Relaxed crystal structures

KAlF4 (P21/c), relaxed in r2SCAN:
{"group": "P2_1/c", "cell": {"a": 6.14, "b": 5.033, "c": 5.018, "beta": 89}, "sites": [["K", "2d", 0.5, 0.5, 0], ["Al", "2a", 0, 0, 0], ["F", "4e", 0.2854, 0.9609, 0.0036], ["F", "4e", 0.9705, 0.8041, 0.3044]]}

NaBF4 (F-43m), relaxed in r2SCAN:
{"group": "F-43m", "cell": {"a": 6.987}, "sites": [["Na", "4b", 0.5, 0.5, 0.5], ["B", "4a", 0, 0, 0], ["F", "16e", 0.1152, 0.1152, 0.1152]]}

KBF4 (I-42m), relaxed in r2SCAN:
{"group": "I-42m", "cell": {"a": 5.241, "c": 6.693}, "sites": [["K", "2b", 0, 0, 0.5], ["B", "2a", 0, 0, 0], ["F", "8i", 0.1539, 0.1539, 0.1219]]}

KNaSiF6 (R3), relaxed in r2SCAN:
{"group": "R3", "cell": {"a": 5.741, "c": 13.051}, "sites": [["K", "3a", 0, 0, 0.25], ["Na", "3a", 0, 0, 0.752], ["Si", "3a", 0, 0, -0.0105], ["F", "9b", 0.2053, 0.267, 0.0639], ["F", "9b", 0.8094, 0.7311, 0.9135]]}

KNaSiF6 (P312), relaxed in r2SCAN:
{"group": "P312", "cell": {"a": 5.449, "c": 5.274}, "sites": [["K", "1a", 0, 0, 0], ["Na", "1d", "1/3", "2/3", 0.5], ["Si", "1f", "2/3", "1/3", 0.5], ["F", "6l", 0.414, 0.0756, 0.6849]]}

KCaAlF6 (P312), relaxed in r2SCAN:
{"group": "P312", "cell": {"a": 5.539, "c": 5.404}, "sites": [["K", "1a", 0, 0, 0], ["Ca", "1d", "1/3", "2/3", 0.5], ["Al", "1f", "2/3", "1/3", 0.5], ["F", "6l", 0.4028, 0.0568, 0.691]]}

KNaGeF6 (P312), relaxed in r2SCAN:
{"group": "P312", "cell": {"a": 5.555, "c": 5.355}, "sites": [["K", "1a", 0, 0, 0], ["Na", "1d", "1/3", "2/3", 0.5], ["Ge", "1f", "2/3", "1/3", 0.5], ["F", "6l", 0.4042, 0.0622, 0.6927]]}

KBF4 (I-42m), relaxed in PBEsol:
{"group": "I-42m", "cell": {"a": 5.281, "c": 6.743}, "sites": [["K", "2a", 0, 0, 0], ["B", "2b", 0, 0, 0.5], ["F", "8i", 0.1533, 0.1533, 0.3786]]}
